Relaxed structures from a DFT study of W at the Σ17 (530)[001] symmetric tilt grain boundary in bcc Mo

They can include metastable forms and reference structures, such as a clean host or a free molecule. Learned potentials proposed many of the starting structures, and made any amorphous part.

A periodic cell (Mo143W), relaxed in r2SCAN with the first 24 atoms held:
144
Lattice="9.4523 0 0 4.7262 9.186 0 0 0 26.3686" pbc="T T T"
Mo 3.284 4.9 0.523
Mo 6.435 4.9 0.523
Mo 9.585 4.9 0.523
Mo 4.811 7.105 0.649
Mo 7.962 7.105 0.649
Mo 11.112 7.105 0.649
Mo 2.116 0.154 1.606
Mo 5.267 0.154 1.606
Mo 8.418 0.154 1.606
Mo 3.649 2.293 1.946
Mo 6.8 2.293 1.946
Mo 9.951 2.293 1.946
Mo 6.012 6.886 24.422
Mo 9.163 6.886 24.422
Mo 12.314 6.886 24.422
Mo 4.479 4.747 24.763
Mo 7.63 4.747 24.763
Mo 10.781 4.747 24.763
Mo 2.448 2.512 25.72
Mo 5.598 2.512 25.72
Mo 8.749 2.512 25.72
Mo 0.921 0.307 25.845
Mo 4.072 0.307 25.845
Mo 7.223 0.307 25.845
Mo 5.047 4.445 2.581
Mo 8.198 4.445 2.581
Mo 11.349 4.446 2.581
Mo 3.481 6.64 3.041
Mo 6.632 6.64 3.041
Mo 9.783 6.64 3.041
Mo 5.146 8.759 3.645
Mo 8.297 8.759 3.645
Mo 11.448 8.759 3.645
Mo 1.992 1.775 4.176
Mo 5.143 1.775 4.176
Mo 8.294 1.775 4.176
Mo 3.542 3.92 4.699
Mo 6.692 3.92 4.699
Mo 9.843 3.92 4.7
Mo 5.114 6.081 5.235
Mo 8.265 6.081 5.235
Mo 11.416 6.081 5.235
Mo 6.7 8.235 5.791
Mo 9.85 8.235 5.789
Mo 13.002 8.235 5.789
Mo 3.551 1.214 6.315
Mo 6.702 1.214 6.315
Mo 9.853 1.214 6.315
Mo 1.966 3.375 6.871
Mo 5.117 3.374 6.872
Mo 8.268 3.375 6.871
Mo 3.544 5.538 7.394
Mo 6.693 5.538 7.394
Mo 9.845 5.54 7.396
Mo 5.129 7.692 7.948
Mo 8.28 7.693 7.949
Mo 11.432 7.692 7.948
Mo 1.975 0.67 8.486
Mo 5.126 0.668 8.486
Mo 8.278 0.67 8.485
Mo 3.525 2.814 9.012
Mo 6.675 2.815 9.012
Mo 9.826 2.814 9.014
Mo 5.097 5.013 9.542
Mo 8.247 5.013 9.542
Mo 11.401 5.01 9.541
Mo 6.762 7.134 10.141
W 9.91 7.137 10.145
Mo 13.062 7.134 10.139
Mo 0.468 0.142 10.6
Mo 3.618 0.145 10.603
Mo 6.771 0.146 10.598
Mo 1.864 2.293 11.247
Mo 5.016 2.294 11.246
Mo 8.168 2.293 11.249
Mo 3.4 4.438 11.585
Mo 6.55 4.438 11.585
Mo 9.703 4.444 11.585
Mo 5.421 6.676 12.53
Mo 8.567 6.681 12.522
Mo 11.712 6.679 12.496
Mo 6.956 8.872 12.661
Mo 10.112 8.878 12.656
Mo 13.263 8.871 12.658
Mo 4.6 4.279 13.712
Mo 7.75 4.279 13.712
Mo 10.903 4.282 13.712
Mo 3.063 2.083 13.842
Mo 6.212 2.087 13.848
Mo 9.365 2.088 13.843
Mo 5.755 9.03 14.79
Mo 8.908 9.028 14.788
Mo 12.058 9.028 14.787
Mo 4.227 6.886 15.127
Mo 7.379 6.887 15.13
Mo 10.53 6.886 15.126
Mo 2.827 4.738 15.773
Mo 5.977 4.739 15.772
Mo 9.128 4.739 15.772
Mo 4.392 2.542 16.228
Mo 7.543 2.543 16.228
Mo 10.694 2.543 16.227
Mo 2.726 0.422 16.829
Mo 5.876 0.421 16.829
Mo 9.026 0.422 16.83
Mo 5.881 7.409 17.359
Mo 9.033 7.409 17.358
Mo 12.183 7.408 17.358
Mo 4.337 5.263 17.885
Mo 7.488 5.263 17.885
Mo 10.639 5.263 17.885
Mo 2.764 3.099 18.423
Mo 5.915 3.099 18.423
Mo 9.065 3.099 18.423
Mo 1.179 0.946 18.975
Mo 4.33 0.946 18.974
Mo 7.48 0.946 18.974
Mo 4.328 7.967 19.499
Mo 7.479 7.967 19.499
Mo 10.63 7.967 19.499
Mo 5.912 5.808 20.055
Mo 9.063 5.808 20.054
Mo 12.213 5.808 20.055
Mo 4.335 3.642 20.58
Mo 7.485 3.642 20.58
Mo 10.636 3.642 20.58
Mo 2.75 1.488 21.133
Mo 5.901 1.488 21.133
Mo 9.052 1.488 21.133
Mo 5.903 8.512 21.67
Mo 9.054 8.512 21.67
Mo 12.205 8.512 21.67
Mo 4.357 6.367 22.193
Mo 7.508 6.367 22.193
Mo 10.659 6.367 22.193
Mo 2.787 4.166 22.723
Mo 5.938 4.166 22.724
Mo 9.089 4.167 22.724
Mo 1.122 2.046 23.33
Mo 4.273 2.046 23.33
Mo 7.424 2.046 23.33
Mo 7.415 9.036 23.787
Mo 10.566 9.036 23.787
Mo 13.717 9.036 23.786

A periodic cell (Mo143W), relaxed in r2SCAN with the first 24 atoms held:
144
Lattice="9.4523 0 0 4.7262 9.186 0 0 0 26.3686" pbc="T T T"
Mo 3.284 4.9 0.523
Mo 6.435 4.9 0.523
Mo 9.585 4.9 0.523
Mo 4.811 7.105 0.649
Mo 7.962 7.105 0.649
Mo 11.112 7.105 0.649
Mo 2.116 0.154 1.606
Mo 5.267 0.154 1.606
Mo 8.418 0.154 1.606
Mo 3.649 2.293 1.946
Mo 6.8 2.293 1.946
Mo 9.951 2.293 1.946
Mo 6.012 6.886 24.422
Mo 9.163 6.886 24.422
Mo 12.314 6.886 24.422
Mo 4.479 4.747 24.763
Mo 7.63 4.747 24.763
Mo 10.781 4.747 24.763
Mo 2.448 2.512 25.72
Mo 5.598 2.512 25.72
Mo 8.749 2.512 25.72
Mo 0.921 0.307 25.845
Mo 4.072 0.307 25.845
Mo 7.223 0.307 25.845
Mo 5.047 4.445 2.581
Mo 8.198 4.445 2.58
Mo 11.348 4.446 2.581
Mo 3.481 6.641 3.04
Mo 6.631 6.641 3.04
Mo 9.782 6.641 3.04
Mo 5.145 8.759 3.645
Mo 8.296 8.76 3.645
Mo 11.447 8.759 3.645
Mo 1.991 1.775 4.176
Mo 5.142 1.775 4.176
Mo 8.293 1.775 4.176
Mo 3.541 3.92 4.699
Mo 6.691 3.92 4.699
Mo 9.842 3.92 4.699
Mo 5.114 6.081 5.234
Mo 8.263 6.081 5.234
Mo 11.415 6.081 5.233
Mo 6.699 8.235 5.79
Mo 9.849 8.235 5.79
Mo 13 8.235 5.79
Mo 3.55 1.214 6.315
Mo 6.701 1.213 6.316
Mo 9.851 1.214 6.315
Mo 1.965 3.375 6.871
Mo 5.116 3.374 6.871
Mo 8.265 3.374 6.87
Mo 3.543 5.539 7.392
Mo 6.693 5.539 7.395
Mo 9.842 5.539 7.392
Mo 5.128 7.692 7.948
Mo 8.277 7.693 7.948
Mo 11.429 7.691 7.949
Mo 1.974 0.669 8.486
Mo 5.125 0.67 8.486
Mo 8.275 0.669 8.486
Mo 3.524 2.815 9.013
Mo 6.674 2.814 9.012
Mo 9.824 2.815 9.011
Mo 5.094 5.013 9.543
Mo 8.246 5.014 9.543
W 11.397 5.012 9.537
Mo 6.758 7.134 10.142
Mo 9.906 7.138 10.14
Mo 13.059 7.133 10.139
Mo 0.47 0.144 10.601
Mo 3.619 0.144 10.601
Mo 6.771 0.144 10.601
Mo 1.865 2.296 11.245
Mo 5.015 2.292 11.248
Mo 8.166 2.292 11.247
Mo 3.402 4.438 11.594
Mo 6.548 4.438 11.583
Mo 9.699 4.439 11.586
Mo 5.424 6.676 12.526
Mo 8.575 6.676 12.532
Mo 11.724 6.678 12.53
Mo 6.96 8.876 12.658
Mo 10.112 8.873 12.658
Mo 13.263 8.87 12.658
Mo 4.606 4.276 13.717
Mo 7.75 4.279 13.711
Mo 10.904 4.279 13.713
Mo 3.066 2.083 13.846
Mo 6.218 2.083 13.844
Mo 9.368 2.082 13.843
Mo 5.761 9.027 14.79
Mo 8.912 9.029 14.79
Mo 12.063 9.027 14.789
Mo 4.233 6.885 15.129
Mo 7.384 6.887 15.128
Mo 10.535 6.886 15.128
Mo 2.831 4.737 15.772
Mo 5.982 4.738 15.774
Mo 9.132 4.737 15.771
Mo 4.396 2.542 16.229
Mo 7.547 2.542 16.227
Mo 10.697 2.542 16.227
Mo 2.729 0.42 16.831
Mo 5.88 0.42 16.83
Mo 9.031 0.42 16.83
Mo 5.886 7.408 17.36
Mo 9.037 7.408 17.36
Mo 12.188 7.407 17.359
Mo 4.341 5.262 17.886
Mo 7.492 5.262 17.885
Mo 10.642 5.262 17.885
Mo 2.767 3.099 18.423
Mo 5.918 3.099 18.424
Mo 9.069 3.099 18.423
Mo 1.182 0.945 18.975
Mo 4.333 0.945 18.975
Mo 7.484 0.945 18.975
Mo 4.331 7.966 19.499
Mo 7.482 7.966 19.499
Mo 10.633 7.966 19.499
Mo 5.915 5.807 20.055
Mo 9.065 5.807 20.055
Mo 12.216 5.807 20.055
Mo 4.337 3.641 20.581
Mo 7.488 3.641 20.581
Mo 10.639 3.641 20.581
Mo 2.753 1.488 21.134
Mo 5.904 1.487 21.134
Mo 9.054 1.488 21.134
Mo 5.905 8.512 21.671
Mo 9.056 8.512 21.671
Mo 12.206 8.512 21.67
Mo 4.359 6.366 22.193
Mo 7.51 6.366 22.194
Mo 10.66 6.366 22.194
Mo 2.788 4.166 22.724
Mo 5.939 4.166 22.724
Mo 9.09 4.166 22.724
Mo 1.123 2.045 23.331
Mo 4.274 2.045 23.331
Mo 7.425 2.045 23.331
Mo 7.416 9.036 23.787
Mo 10.567 9.036 23.787
Mo 13.718 9.036 23.786

A periodic cell (Mo143W), relaxed in r2SCAN with the first 24 atoms held:
144
Lattice="9.4523 0 0 4.7262 9.186 0 0 0 26.3686" pbc="T T T"
Mo 3.284 4.9 0.523
Mo 6.435 4.9 0.523
Mo 9.585 4.9 0.523
Mo 4.811 7.105 0.649
Mo 7.962 7.105 0.649
Mo 11.112 7.105 0.649
Mo 2.116 0.154 1.606
Mo 5.267 0.154 1.606
Mo 8.418 0.154 1.606
Mo 3.649 2.293 1.946
Mo 6.8 2.293 1.946
Mo 9.951 2.293 1.946
Mo 6.012 6.886 24.422
Mo 9.163 6.886 24.422
Mo 12.314 6.886 24.422
Mo 4.479 4.747 24.763
Mo 7.63 4.747 24.763
Mo 10.781 4.747 24.763
Mo 2.448 2.512 25.72
Mo 5.598 2.512 25.72
Mo 8.749 2.512 25.72
Mo 0.921 0.307 25.845
Mo 4.072 0.307 25.845
Mo 7.223 0.307 25.845
Mo 5.047 4.445 2.58
Mo 8.198 4.445 2.581
Mo 11.349 4.446 2.581
Mo 3.481 6.64 3.04
Mo 6.632 6.64 3.04
Mo 9.783 6.64 3.04
Mo 5.146 8.758 3.645
Mo 8.297 8.758 3.645
Mo 11.448 8.759 3.645
Mo 1.993 1.774 4.175
Mo 5.143 1.774 4.175
Mo 8.294 1.774 4.175
Mo 3.541 3.919 4.699
Mo 6.692 3.919 4.699
Mo 9.843 3.919 4.699
Mo 5.114 6.08 5.235
Mo 8.265 6.08 5.235
Mo 11.415 6.08 5.235
Mo 6.7 8.234 5.789
Mo 9.851 8.234 5.79
Mo 13.001 8.234 5.789
Mo 3.552 1.214 6.313
Mo 6.701 1.214 6.314
Mo 9.852 1.213 6.312
Mo 1.966 3.375 6.871
Mo 5.117 3.374 6.871
Mo 8.267 3.374 6.871
Mo 3.542 5.537 7.394
Mo 6.694 5.537 7.394
Mo 9.845 5.537 7.394
Mo 5.129 7.691 7.947
Mo 8.281 7.69 7.946
Mo 11.43 7.691 7.948
Mo 1.979 0.67 8.479
Mo 5.126 0.668 8.486
Mo 8.276 0.668 8.482
Mo 3.525 2.814 9.012
Mo 6.674 2.813 9.013
Mo 9.826 2.813 9.012
Mo 5.095 5.012 9.541
Mo 8.246 5.012 9.542
Mo 11.396 5.013 9.542
Mo 6.761 7.132 10.137
Mo 9.91 7.133 10.142
Mo 13.06 7.133 10.14
W 0.469 0.14 10.592
Mo 3.619 0.141 10.6
Mo 6.772 0.14 10.602
Mo 1.866 2.295 11.244
Mo 5.016 2.291 11.248
Mo 8.171 2.287 11.243
Mo 3.398 4.439 11.583
Mo 6.546 4.439 11.583
Mo 9.697 4.438 11.584
Mo 5.421 6.682 12.52
Mo 8.575 6.677 12.533
Mo 11.725 6.675 12.534
Mo 6.959 8.875 12.66
Mo 10.111 8.873 12.659
Mo 13.259 8.876 12.67
Mo 4.599 4.287 13.71
Mo 7.748 4.28 13.71
Mo 10.899 4.281 13.71
Mo 3.062 2.087 13.844
Mo 6.212 2.086 13.844
Mo 9.36 2.09 13.857
Mo 5.756 9.032 14.791
Mo 8.909 9.032 14.789
Mo 12.057 9.031 14.796
Mo 4.23 6.889 15.132
Mo 7.381 6.888 15.13
Mo 10.53 6.889 15.131
Mo 2.826 4.741 15.771
Mo 5.977 4.741 15.771
Mo 9.127 4.742 15.771
Mo 4.392 2.546 16.227
Mo 7.543 2.546 16.229
Mo 10.694 2.546 16.229
Mo 2.726 0.423 16.83
Mo 5.875 0.424 16.832
Mo 9.027 0.424 16.832
Mo 5.882 7.41 17.361
Mo 9.033 7.41 17.361
Mo 12.184 7.41 17.361
Mo 4.337 5.264 17.886
Mo 7.488 5.264 17.886
Mo 10.639 5.264 17.886
Mo 2.764 3.102 18.423
Mo 5.915 3.101 18.423
Mo 9.065 3.102 18.423
Mo 1.179 0.948 18.976
Mo 4.33 0.948 18.975
Mo 7.48 0.948 18.976
Mo 4.328 7.968 19.5
Mo 7.479 7.968 19.5
Mo 10.63 7.968 19.501
Mo 5.912 5.809 20.055
Mo 9.063 5.809 20.055
Mo 12.213 5.809 20.055
Mo 4.334 3.643 20.581
Mo 7.485 3.643 20.581
Mo 10.636 3.643 20.581
Mo 2.75 1.489 21.134
Mo 5.901 1.489 21.134
Mo 9.052 1.489 21.134
Mo 5.903 8.514 21.671
Mo 9.054 8.514 21.671
Mo 12.205 8.513 21.671
Mo 4.357 6.367 22.194
Mo 7.508 6.367 22.194
Mo 10.659 6.367 22.194
Mo 2.787 4.167 22.724
Mo 5.938 4.167 22.724
Mo 9.089 4.167 22.724
Mo 1.122 2.046 23.331
Mo 4.273 2.046 23.331
Mo 7.424 2.046 23.331
Mo 7.415 9.036 23.787
Mo 10.566 9.037 23.787
Mo 13.717 9.037 23.787

A periodic cell (Mo143W), relaxed in r2SCAN with the first 24 atoms held:
144
Lattice="9.4523 0 0 4.7262 9.186 0 0 0 26.3686" pbc="T T T"
Mo 3.284 4.9 0.523
Mo 6.435 4.9 0.523
Mo 9.585 4.9 0.523
Mo 4.811 7.105 0.649
Mo 7.962 7.105 0.649
Mo 11.112 7.105 0.649
Mo 2.116 0.154 1.606
Mo 5.267 0.154 1.606
Mo 8.418 0.154 1.606
Mo 3.649 2.293 1.946
Mo 6.8 2.293 1.946
Mo 9.951 2.293 1.946
Mo 6.012 6.886 24.422
Mo 9.163 6.886 24.422
Mo 12.314 6.886 24.422
Mo 4.479 4.747 24.763
Mo 7.63 4.747 24.763
Mo 10.781 4.747 24.763
Mo 2.448 2.512 25.72
Mo 5.598 2.512 25.72
Mo 8.749 2.512 25.72
Mo 0.921 0.307 25.845
Mo 4.072 0.307 25.845
Mo 7.223 0.307 25.845
Mo 5.046 4.447 2.581
Mo 8.197 4.447 2.581
Mo 11.348 4.447 2.581
Mo 3.48 6.643 3.041
Mo 6.631 6.643 3.04
Mo 9.781 6.643 3.041
Mo 5.145 8.762 3.646
Mo 8.296 8.762 3.646
Mo 11.447 8.762 3.645
Mo 1.991 1.778 4.176
Mo 5.141 1.778 4.176
Mo 8.293 1.778 4.176
Mo 3.54 3.924 4.699
Mo 6.691 3.924 4.698
Mo 9.842 3.924 4.699
Mo 5.112 6.085 5.235
Mo 8.263 6.085 5.235
Mo 11.413 6.085 5.235
Mo 6.698 8.24 5.791
Mo 9.848 8.24 5.791
Mo 12.999 8.24 5.79
Mo 3.548 1.219 6.315
Mo 6.699 1.219 6.315
Mo 9.85 1.219 6.315
Mo 1.964 3.381 6.87
Mo 5.114 3.381 6.872
Mo 8.264 3.381 6.87
Mo 3.54 5.545 7.394
Mo 6.691 5.545 7.394
Mo 9.842 5.545 7.394
Mo 5.126 7.699 7.948
Mo 8.277 7.7 7.949
Mo 11.427 7.698 7.949
Mo 1.971 0.678 8.488
Mo 5.123 0.676 8.485
Mo 8.273 0.676 8.485
Mo 3.521 2.823 9.012
Mo 6.673 2.822 9.011
Mo 9.823 2.822 9.012
Mo 5.095 5.021 9.542
Mo 8.244 5.021 9.541
Mo 11.397 5.019 9.544
Mo 6.756 7.142 10.14
Mo 9.907 7.144 10.139
Mo 13.056 7.14 10.137
Mo 0.459 0.147 10.602
Mo 3.613 0.153 10.602
Mo 6.765 0.152 10.602
W 1.867 2.302 11.249
Mo 5.013 2.301 11.244
Mo 8.17 2.301 11.243
Mo 6.551 4.446 11.584
Mo 3.404 4.453 11.589
Mo 9.7 4.454 11.584
Mo 5.415 6.681 12.519
Mo 8.563 6.687 12.524
Mo 11.713 6.684 12.519
Mo 6.947 8.886 12.659
Mo 10.104 8.88 12.658
Mo 13.25 8.87 12.661
Mo 4.612 4.279 13.715
Mo 7.756 4.279 13.709
Mo 10.906 4.278 13.707
Mo 3.081 2.084 13.812
Mo 6.23 2.083 13.834
Mo 9.394 2.075 13.801
Mo 5.757 9.017 14.796
Mo 8.908 9.021 14.791
Mo 12.057 9.021 14.793
Mo 4.23 6.879 15.128
Mo 7.381 6.881 15.125
Mo 10.531 6.88 15.127
Mo 2.832 4.729 15.77
Mo 5.984 4.73 15.774
Mo 9.134 4.728 15.769
Mo 4.398 2.535 16.225
Mo 7.549 2.535 16.221
Mo 10.699 2.534 16.219
Mo 2.728 0.415 16.83
Mo 5.878 0.415 16.831
Mo 9.029 0.415 16.831
Mo 5.884 7.4 17.361
Mo 9.035 7.4 17.359
Mo 12.186 7.4 17.359
Mo 4.34 5.256 17.884
Mo 7.492 5.255 17.884
Mo 10.642 5.255 17.883
Mo 2.767 3.093 18.421
Mo 5.918 3.093 18.423
Mo 9.069 3.093 18.421
Mo 1.182 0.941 18.973
Mo 4.332 0.94 18.974
Mo 7.484 0.94 18.973
Mo 4.33 7.961 19.499
Mo 7.481 7.961 19.499
Mo 10.632 7.961 19.499
Mo 5.914 5.802 20.055
Mo 9.065 5.803 20.054
Mo 12.215 5.802 20.054
Mo 4.336 3.637 20.58
Mo 7.488 3.637 20.58
Mo 10.638 3.637 20.579
Mo 2.752 1.484 21.132
Mo 5.903 1.484 21.133
Mo 9.054 1.484 21.133
Mo 5.905 8.509 21.669
Mo 9.055 8.509 21.67
Mo 12.206 8.509 21.67
Mo 4.358 6.364 22.193
Mo 7.509 6.363 22.193
Mo 10.66 6.363 22.193
Mo 2.788 4.164 22.724
Mo 5.939 4.164 22.724
Mo 9.09 4.164 22.724
Mo 1.124 2.043 23.33
Mo 4.275 2.043 23.33
Mo 7.425 2.044 23.33
Mo 7.416 9.034 23.786
Mo 10.567 9.035 23.786
Mo 13.718 9.035 23.786

A periodic cell (Mo143W), relaxed in r2SCAN with the first 24 atoms held:
144
Lattice="9.4523 0 0 4.7262 9.186 0 0 0 26.3686" pbc="T T T"
Mo 3.284 4.9 0.523
Mo 6.435 4.9 0.523
Mo 9.585 4.9 0.523
Mo 4.811 7.105 0.649
Mo 7.962 7.105 0.649
Mo 11.112 7.105 0.649
Mo 2.116 0.154 1.606
Mo 5.267 0.154 1.606
Mo 8.418 0.154 1.606
Mo 3.649 2.293 1.946
Mo 6.8 2.293 1.946
Mo 9.951 2.293 1.946
Mo 6.012 6.886 24.422
Mo 9.163 6.886 24.422
Mo 12.314 6.886 24.422
Mo 4.479 4.747 24.763
Mo 7.63 4.747 24.763
Mo 10.781 4.747 24.763
Mo 2.448 2.512 25.72
Mo 5.598 2.512 25.72
Mo 8.749 2.512 25.72
Mo 0.921 0.307 25.845
Mo 4.072 0.307 25.845
Mo 7.223 0.307 25.845
Mo 5.046 4.447 2.58
Mo 8.197 4.447 2.58
Mo 11.348 4.447 2.58
Mo 3.479 6.642 3.04
Mo 6.63 6.642 3.04
Mo 9.781 6.642 3.04
Mo 5.145 8.761 3.645
Mo 8.296 8.762 3.645
Mo 11.446 8.762 3.645
Mo 1.99 1.777 4.175
Mo 5.141 1.777 4.175
Mo 8.292 1.777 4.175
Mo 3.539 3.922 4.698
Mo 6.69 3.922 4.698
Mo 9.841 3.922 4.698
Mo 5.112 6.084 5.234
Mo 8.262 6.084 5.233
Mo 11.413 6.084 5.234
Mo 6.697 8.239 5.79
Mo 9.848 8.239 5.789
Mo 12.999 8.239 5.789
Mo 3.547 1.219 6.315
Mo 6.698 1.218 6.314
Mo 9.849 1.219 6.315
Mo 1.963 3.38 6.87
Mo 5.113 3.38 6.87
Mo 8.264 3.379 6.869
Mo 3.54 5.544 7.392
Mo 6.689 5.544 7.391
Mo 9.841 5.544 7.391
Mo 5.125 7.698 7.947
Mo 8.275 7.698 7.947
Mo 11.427 7.698 7.947
Mo 1.971 0.676 8.485
Mo 5.122 0.674 8.485
Mo 8.273 0.675 8.483
Mo 3.522 2.821 9.012
Mo 6.67 2.82 9.01
Mo 9.823 2.822 9.013
Mo 5.093 5.019 9.542
Mo 8.239 5.02 9.535
Mo 11.395 5.02 9.539
Mo 6.754 7.143 10.137
Mo 9.907 7.141 10.138
Mo 13.059 7.142 10.137
Mo 0.464 0.15 10.601
Mo 3.615 0.152 10.6
Mo 6.765 0.15 10.599
Mo 1.864 2.302 11.246
Mo 5.015 2.299 11.245
Mo 8.165 2.295 11.24
Mo 3.396 4.448 11.587
Mo 6.551 4.446 11.585
W 9.7 4.45 11.586
Mo 5.412 6.681 12.52
Mo 8.556 6.685 12.504
Mo 11.703 6.679 12.497
Mo 6.953 8.878 12.658
Mo 10.108 8.879 12.657
Mo 13.257 8.876 12.657
Mo 4.609 4.278 13.711
Mo 7.766 4.281 13.71
Mo 10.921 4.28 13.73
Mo 3.076 2.079 13.838
Mo 6.226 2.083 13.833
Mo 9.376 2.087 13.833
Mo 5.757 9.026 14.79
Mo 8.909 9.021 14.789
Mo 12.06 9.022 14.789
Mo 4.231 6.882 15.127
Mo 7.382 6.882 15.127
Mo 10.533 6.881 15.128
Mo 2.837 4.732 15.784
Mo 5.984 4.732 15.773
Mo 9.134 4.732 15.778
Mo 4.398 2.537 16.227
Mo 7.548 2.538 16.227
Mo 10.699 2.537 16.23
Mo 2.729 0.417 16.83
Mo 5.88 0.417 16.83
Mo 9.03 0.418 16.829
Mo 5.885 7.404 17.359
Mo 9.036 7.404 17.36
Mo 12.186 7.404 17.36
Mo 4.343 5.259 17.888
Mo 7.492 5.258 17.887
Mo 10.643 5.259 17.888
Mo 2.768 3.094 18.426
Mo 5.919 3.095 18.424
Mo 9.069 3.095 18.425
Mo 1.183 0.942 18.975
Mo 4.334 0.942 18.975
Mo 7.484 0.942 18.975
Mo 4.332 7.964 19.499
Mo 7.482 7.964 19.5
Mo 10.633 7.964 19.5
Mo 5.915 5.805 20.055
Mo 9.065 5.805 20.056
Mo 12.216 5.805 20.056
Mo 4.338 3.639 20.582
Mo 7.488 3.639 20.581
Mo 10.639 3.639 20.582
Mo 2.753 1.485 21.135
Mo 5.903 1.485 21.134
Mo 9.054 1.485 21.134
Mo 5.905 8.51 21.671
Mo 9.056 8.51 21.671
Mo 12.207 8.51 21.671
Mo 4.359 6.365 22.194
Mo 7.51 6.365 22.194
Mo 10.661 6.365 22.194
Mo 2.789 4.165 22.725
Mo 5.939 4.165 22.724
Mo 9.09 4.165 22.725
Mo 1.123 2.044 23.331
Mo 4.274 2.044 23.331
Mo 7.425 2.044 23.331
Mo 7.417 9.035 23.787
Mo 10.567 9.035 23.787
Mo 13.718 9.035 23.787

A periodic cell (Mo143W), relaxed in r2SCAN with the first 24 atoms held:
144
Lattice="9.4523 0 0 4.7262 9.186 0 0 0 26.3686" pbc="T T T"
Mo 3.284 4.9 0.523
Mo 6.435 4.9 0.523
Mo 9.585 4.9 0.523
Mo 4.811 7.105 0.649
Mo 7.962 7.105 0.649
Mo 11.112 7.105 0.649
Mo 2.116 0.154 1.606
Mo 5.267 0.154 1.606
Mo 8.418 0.154 1.606
Mo 3.649 2.293 1.946
Mo 6.8 2.293 1.946
Mo 9.951 2.293 1.946
Mo 6.012 6.886 24.422
Mo 9.163 6.886 24.422
Mo 12.314 6.886 24.422
Mo 4.479 4.747 24.763
Mo 7.63 4.747 24.763
Mo 10.781 4.747 24.763
Mo 2.448 2.512 25.72
Mo 5.598 2.512 25.72
Mo 8.749 2.512 25.72
Mo 0.921 0.307 25.845
Mo 4.072 0.307 25.845
Mo 7.223 0.307 25.845
Mo 5.048 4.446 2.581
Mo 8.198 4.446 2.581
Mo 11.349 4.446 2.581
Mo 3.482 6.641 3.04
Mo 6.633 6.641 3.04
Mo 9.783 6.641 3.04
Mo 5.147 8.759 3.645
Mo 8.298 8.759 3.645
Mo 11.448 8.759 3.645
Mo 1.993 1.775 4.176
Mo 5.144 1.775 4.175
Mo 8.295 1.775 4.175
Mo 3.543 3.92 4.699
Mo 6.693 3.92 4.699
Mo 9.844 3.92 4.699
Mo 5.115 6.081 5.234
Mo 8.266 6.081 5.234
Mo 11.417 6.081 5.234
Mo 6.702 8.235 5.79
Mo 9.852 8.235 5.79
Mo 13.003 8.235 5.789
Mo 3.552 1.215 6.314
Mo 6.703 1.215 6.313
Mo 9.854 1.214 6.314
Mo 1.968 3.376 6.871
Mo 5.118 3.375 6.87
Mo 8.269 3.376 6.87
Mo 3.545 5.539 7.394
Mo 6.696 5.54 7.394
Mo 9.847 5.54 7.394
Mo 5.132 7.693 7.947
Mo 8.282 7.693 7.948
Mo 11.433 7.693 7.945
Mo 1.978 0.67 8.485
Mo 5.129 0.67 8.482
Mo 8.282 0.67 8.48
Mo 3.526 2.815 9.011
Mo 6.678 2.816 9.01
Mo 9.829 2.816 9.011
Mo 5.099 5.014 9.541
Mo 8.25 5.015 9.542
Mo 11.4 5.015 9.541
Mo 6.763 7.135 10.142
Mo 9.914 7.137 10.141
Mo 13.066 7.135 10.138
Mo 0.473 0.144 10.601
Mo 3.624 0.144 10.6
Mo 6.78 0.146 10.588
Mo 1.867 2.295 11.244
Mo 5.019 2.292 11.248
Mo 8.173 2.298 11.241
Mo 3.4 4.44 11.583
Mo 6.551 4.441 11.582
Mo 9.703 4.44 11.583
Mo 5.424 6.679 12.528
Mo 8.573 6.68 12.539
Mo 11.721 6.679 12.506
Mo 6.964 8.878 12.661
W 10.114 8.875 12.66
Mo 13.258 8.878 12.657
Mo 4.599 4.284 13.711
Mo 7.751 4.279 13.71
Mo 10.903 4.28 13.71
Mo 3.072 2.082 13.836
Mo 6.22 2.08 13.82
Mo 9.369 2.085 13.842
Mo 5.754 9.026 14.79
Mo 8.896 9.027 14.809
Mo 12.052 9.025 14.788
Mo 4.227 6.885 15.127
Mo 7.375 6.883 15.131
Mo 10.529 6.886 15.128
Mo 2.826 4.735 15.772
Mo 5.977 4.734 15.771
Mo 9.128 4.737 15.771
Mo 4.391 2.54 16.227
Mo 7.543 2.54 16.227
Mo 10.693 2.541 16.226
Mo 2.719 0.42 16.839
Mo 5.875 0.42 16.834
Mo 9.024 0.419 16.83
Mo 5.879 7.405 17.361
Mo 9.031 7.405 17.364
Mo 12.182 7.406 17.36
Mo 4.336 5.26 17.885
Mo 7.487 5.26 17.885
Mo 10.637 5.261 17.884
Mo 2.762 3.099 18.424
Mo 5.913 3.098 18.423
Mo 9.064 3.098 18.422
Mo 1.177 0.944 18.976
Mo 4.329 0.945 18.977
Mo 7.48 0.944 18.976
Mo 4.327 7.965 19.5
Mo 7.478 7.965 19.501
Mo 10.629 7.965 19.5
Mo 5.911 5.806 20.056
Mo 9.062 5.806 20.056
Mo 12.212 5.806 20.055
Mo 4.334 3.641 20.581
Mo 7.484 3.641 20.581
Mo 10.635 3.641 20.581
Mo 2.749 1.487 21.135
Mo 5.9 1.487 21.134
Mo 9.051 1.487 21.134
Mo 5.902 8.511 21.671
Mo 9.053 8.511 21.671
Mo 12.204 8.511 21.671
Mo 4.357 6.366 22.194
Mo 7.507 6.365 22.194
Mo 10.658 6.366 22.194
Mo 2.787 4.166 22.724
Mo 5.938 4.165 22.724
Mo 9.089 4.165 22.724
Mo 1.122 2.045 23.331
Mo 4.273 2.045 23.331
Mo 7.424 2.045 23.331
Mo 7.415 9.035 23.787
Mo 10.566 9.036 23.787
Mo 13.717 9.036 23.787
